Relaxed point defects in Ta6Pd16Al7 (Fm-3m)

Each is one defect in a periodic cell, named by the atoms that it adds and removes. Nearby atoms may have rearranged, and its site needn't be the most stable one. Unless it was free, the lattice is the bulk crystal's, which may come from another functional.

One interstitial C atom (Al14CPd32Ta12), relaxed in LDA with the lattice free:
59
Lattice="-5.9767 0 5.9767 5.9767 0 5.9767 0 11.9328 0" pbc="T T T"
Pd -1.391 4.591 1.39
Pd -1.391 7.364 1.39
Pd -1.938 1.962 1.937
Pd -1.938 9.993 1.937
Ta 0.013 0.011 2.203
Al -2.975 0.011 2.975
Al 0.013 2.981 2.959
Al -2.975 5.978 2.975
Al 0.013 8.975 2.959
Ta 0.013 5.978 3.6
Pd -4.013 1.962 4.012
Pd -4.013 9.993 4.012
Pd -1.893 4.073 4.057
Pd 1.919 4.073 4.057
Pd -1.893 7.882 4.057
Pd 1.919 7.882 4.057
Pd -1.382 1.413 4.568
Pd 1.408 1.413 4.568
Pd -4.56 4.591 4.559
Pd -4.56 7.364 4.559
Pd -1.382 10.542 4.568
Pd 1.408 10.542 4.568
C -5.964 0.011 5.963
Ta -3.747 0.011 5.963
Al 0.013 0.011 5.963
Ta 3.773 0.011 5.963
Ta -5.964 2.212 5.963
Al -2.991 2.981 5.963
Al 3.017 2.981 5.963
Ta 0.013 3.589 5.963
Al -5.964 5.978 5.963
Ta -2.35 5.978 5.963
Ta 2.376 5.978 5.963
Ta 0.013 8.367 5.963
Al -2.991 8.975 5.963
Al 3.017 8.975 5.963
Ta -5.964 9.743 5.963
Pd -1.382 1.413 7.358
Pd 1.408 1.413 7.358
Pd -4.56 4.591 7.367
Pd -4.56 7.364 7.367
Pd -1.382 10.542 7.358
Pd 1.408 10.542 7.358
Pd -4.013 1.962 7.914
Pd -1.893 4.073 7.869
Pd 1.919 4.073 7.869
Pd -1.893 7.882 7.869
Pd 1.919 7.882 7.869
Pd -4.013 9.993 7.914
Ta 0.013 5.978 8.326
Al -2.975 0.011 8.951
Al 0.013 2.981 8.967
Al -2.975 5.978 8.951
Al 0.013 8.975 8.967
Ta 0.013 0.011 9.723
Pd -1.938 1.962 9.989
Pd -1.938 9.993 9.989
Pd -1.391 4.591 10.536
Pd -1.391 7.364 10.536
